Relaxed structures: I4/mcm W2B(211) on I-42d CuAlTe2(110)

3 cells of W2B(211) on 2 of CuAlTe2(110), with [01-1] along [1-11]; the film is strained by +4.3% and −2.1% in the plane and −0.2% along its normal. The learned potential PET-MAD placed the film on the substrate, for up to three pairs of terminations. DFT then relaxed up to 6 Å on each side of the interface, with the rest of the substrate held and the rest of the film rigid, and the same atoms of each slab alone.

The interface (18 Al, 36 B, 18 Cu, 36 Te and 72 W atoms), relaxed in r2SCAN+rVV10:
180
Lattice="7.3394 0 0 2.5272 13.8676 0 0 0 44.8" pbc="T T F"
Te 7.248 2.566 6.936
Te 4.842 9.5 6.936
Te 2.344 6.087 7.278
Te 7.277 13.021 7.278
Cu 6.935 0.307 7.977
Cu 4.529 7.241 7.977
Al 1.873 3.648 8.069
Al 6.806 10.581 8.069
Cu 6.497 3.397 9.229
Cu 4.091 10.33 9.229
Al 3.651 0.074 9.441
Al 8.584 7.007 9.441
Te 3.84 2.682 9.467
Te 6.152 5.999 9.45
Te 8.774 9.615 9.467
Te 3.746 12.933 9.45
Te 7.397 2.599 11.529
Cu 2.492 3.472 11.511
Te 4.991 9.533 11.529
Cu 7.425 10.406 11.511
Te 2.444 6.05 11.601
Al 4.923 6.899 11.572
Te 7.377 12.984 11.601
Al 9.856 13.833 11.572
Cu 3.67 0 13.688
Te 3.663 2.569 13.651
Al 6.136 3.467 13.688
Te 6.173 6.098 13.726
Cu 1.264 6.934 13.688
Te 8.596 9.503 13.651
Al 3.73 10.401 13.688
Te 3.767 13.032 13.726
Cu 0 0 15.816
Al 2.467 3.467 15.816
Te 2.504 6.098 15.778
Cu 4.933 6.934 15.816
Al 7.4 10.401 15.816
Te 7.437 13.032 15.778
Te 7.333 2.569 15.854
Te 4.926 9.503 15.854
Al 3.67 0 17.943
Cu 6.136 3.467 17.943
Te 6.13 6.036 17.905
Al 1.264 6.934 17.943
Cu 3.73 10.401 17.943
Te 3.724 12.97 17.905
Te 3.707 2.631 17.981
Te 8.64 9.565 17.981
Cu 7.286 10.515 19.915
Te 4.937 9.53 19.994
Al 0.13 0.014 20.113
Te 7.42 2.64 20.053
Te 2.428 5.987 20.11
Al 4.888 6.904 20.058
Te 7.476 13.046 20.095
Cu 2.541 3.408 20.165
Cu 8.416 7.051 21.975
Te 8.42 9.579 21.97
Al 3.563 10.485 22.011
Cu 3.839 0.145 22.175
Te 6.087 5.998 22.235
Te 3.966 13.045 22.222
Al 6.212 3.316 22.297
Te 3.68 2.686 22.38
Te 8.051 13.136 24.15
Te 4.269 9.287 24.249
Te 0.438 2.321 24.368
Cu 4.875 6.293 24.444
Al 7.648 10.312 24.432
Te 1.665 6.566 24.467
Cu 2.591 11.381 24.658
Al 3.375 3.839 24.869
B 4.522 2.53 26.203
W 1.975 8.896 26.197
W 1.035 4.348 26.258
B 5.4 7.178 26.253
B 6.2 11.76 26.272
W 2.756 13.566 26.27
W 6.24 9.407 26.438
W 5.429 4.697 26.472
W 4.529 0.11 26.559
W 2.339 1.58 26.628
W 3.288 6.211 26.637
W 4.08 10.835 26.655
B 4.976 13.025 26.743
W 6.708 2.151 26.909
W 7.572 6.791 26.899
W 8.426 11.405 26.878
B 4.128 8.411 27.031
B 3.21 3.841 27.092
B 2.425 10.109 28.243
B 0.732 0.862 28.273
B 1.614 5.478 28.256
W 4.538 2.555 28.462
W 5.426 7.171 28.471
W 6.24 11.792 28.494
W 1.621 3.068 28.697
W 6.764 4.543 28.75
W 2.475 7.701 28.681
W 7.611 9.172 28.741
W 3.326 12.363 28.669
W 8.425 13.809 28.757
W 2.967 0.394 29.075
W 3.841 5.025 29.114
W 4.664 9.642 29.095
B 7.634 6.787 29.227
B 8.47 11.409 29.212
B 6.753 2.167 29.251
B 5.27 3.663 30.415
B 6.092 8.304 30.42
B 6.931 12.938 30.427
W 0.79 0.832 30.566
W 1.639 5.447 30.565
W 2.482 10.081 30.563
W 5.178 1.289 30.916
W 6.032 5.915 30.91
W 6.876 10.531 30.9
W 3.047 2.862 30.966
W 3.882 7.48 30.964
W 4.727 12.097 30.969
W 7.435 3.301 31.322
W 8.277 7.923 31.322
W 9.119 12.546 31.322
B 2.913 0.527 31.519
B 3.755 5.15 31.519
B 4.598 9.772 31.519
B 1.534 1.885 32.55
B 2.376 6.508 32.55
B 3.219 11.13 32.55
W 5.196 3.735 32.747
W 6.038 8.358 32.747
W 6.88 12.98 32.747
W 6.602 1.094 33.149
W 2.236 4.175 33.114
W 7.445 5.716 33.149
W 3.079 8.797 33.114
W 8.287 10.339 33.149
W 3.921 13.42 33.114
W 3.657 1.588 33.472
W 4.5 6.21 33.472
W 5.342 10.833 33.472
B 7.397 3.307 33.636
B 8.239 7.93 33.636
B 9.082 12.552 33.636
B 4.977 0.259 34.839
B 5.819 4.881 34.839
B 6.661 9.504 34.839
W 1.484 1.987 35.038
W 2.326 6.609 35.038
W 3.169 11.232 35.038
W 5.904 2.473 35.33
W 6.746 7.096 35.33
W 7.589 11.718 35.33
W 3.636 3.946 35.381
W 4.479 8.569 35.381
W 5.321 13.191 35.381
W 8.04 4.469 35.591
W 8.883 9.092 35.591
W 9.725 13.714 35.591
B 3.725 1.502 35.746
B 4.568 6.125 35.746
B 5.41 10.747 35.746
W 5.043 0.257 37.192
W 5.886 4.88 37.192
W 6.728 9.502 37.192
W 2.053 0.813 37.407
W 2.895 5.435 37.407
W 3.738 10.058 37.407
W 7.155 2.298 37.543
B 1.911 3.29 37.48
W 7.998 6.921 37.543
B 2.753 7.912 37.48
W 8.84 11.543 37.543
B 3.596 12.535 37.48
W 4.158 2.764 37.628
W 5.001 7.387 37.628
W 5.843 12.009 37.628
B 8.065 4.548 37.883
B 8.907 9.171 37.883
B 9.75 13.793 37.883

The strained slab of I4/mcm W2B(211) alone (36 B and 72 W atoms), relaxed in r2SCAN+rVV10:
108
Lattice="7.3394 0 0 2.5272 13.8676 0 0 0 25.6" pbc="T T F"
B 4.639 2.493 6.955
B 5.481 7.115 6.955
B 6.324 11.738 6.955
W 1.177 4.281 7.202
W 2.02 8.904 7.202
W 2.862 13.526 7.202
W 4.682 0.112 7.285
W 5.524 4.735 7.285
W 6.367 9.358 7.286
W 2.465 1.609 7.437
B 3.425 3.75 7.365
W 3.307 6.231 7.437
B 4.268 8.372 7.365
W 4.15 10.854 7.437
B 5.11 12.995 7.364
W 6.788 2.151 7.641
W 7.63 6.774 7.641
W 8.473 11.396 7.641
B 0.797 0.888 9.062
B 1.639 5.51 9.062
B 2.482 10.133 9.062
W 4.608 2.575 9.24
W 5.45 7.198 9.24
W 6.293 11.82 9.24
W 1.689 3.103 9.452
W 6.777 4.573 9.522
W 2.532 7.725 9.452
W 7.62 9.195 9.522
W 3.374 12.348 9.452
W 8.462 13.818 9.522
W 3.026 0.407 9.827
W 3.869 5.03 9.827
W 4.711 9.652 9.827
B 6.831 2.179 9.992
B 7.674 6.801 9.992
B 8.516 11.424 9.992
B 5.287 3.68 11.187
B 6.129 8.302 11.187
B 6.971 12.925 11.187
W 0.834 0.83 11.347
W 1.676 5.453 11.347
W 2.518 10.075 11.347
W 5.226 1.292 11.677
W 3.09 2.855 11.743
W 6.068 5.915 11.677
W 3.933 7.477 11.743
W 6.911 10.537 11.677
W 4.775 12.1 11.743
W 7.478 3.296 12.09
W 8.32 7.919 12.09
W 9.163 12.542 12.09
B 2.956 0.523 12.287
B 3.799 5.145 12.287
B 4.641 9.768 12.287
B 1.577 1.881 13.319
B 2.42 6.504 13.319
B 3.262 11.126 13.319
W 5.239 3.731 13.515
W 6.081 8.354 13.515
W 6.924 12.976 13.515
W 6.646 1.09 13.917
W 2.28 4.171 13.882
W 7.488 5.712 13.917
W 3.122 8.793 13.882
W 8.33 10.335 13.917
W 3.965 13.416 13.882
W 3.701 1.584 14.24
W 4.543 6.206 14.24
W 5.385 10.829 14.24
B 7.44 3.303 14.404
B 8.283 7.925 14.404
B 9.125 12.548 14.404
B 5.02 0.255 15.607
B 5.862 4.877 15.607
B 6.705 9.499 15.607
W 1.527 1.982 15.806
W 2.369 6.605 15.806
W 3.212 11.228 15.806
W 5.947 2.469 16.098
W 3.679 3.942 16.149
W 6.79 7.092 16.098
W 4.522 8.565 16.149
W 7.632 11.714 16.098
W 5.364 13.187 16.149
W 8.083 4.465 16.359
W 8.926 9.088 16.359
W 9.768 13.71 16.359
B 3.769 1.498 16.514
B 4.611 6.12 16.514
B 5.454 10.743 16.514
W 5.087 0.253 17.96
W 5.929 4.875 17.96
W 6.772 9.498 17.96
W 2.096 0.809 18.176
B 1.954 3.285 18.248
W 2.938 5.431 18.176
B 2.797 7.908 18.248
W 3.781 10.054 18.176
B 3.639 12.531 18.248
W 7.199 2.294 18.311
W 8.041 6.917 18.311
W 8.883 11.539 18.311
W 4.201 2.76 18.396
W 5.044 7.383 18.396
W 5.886 12.005 18.396
B 8.108 4.544 18.652
B 8.95 9.167 18.652
B 9.793 13.789 18.652
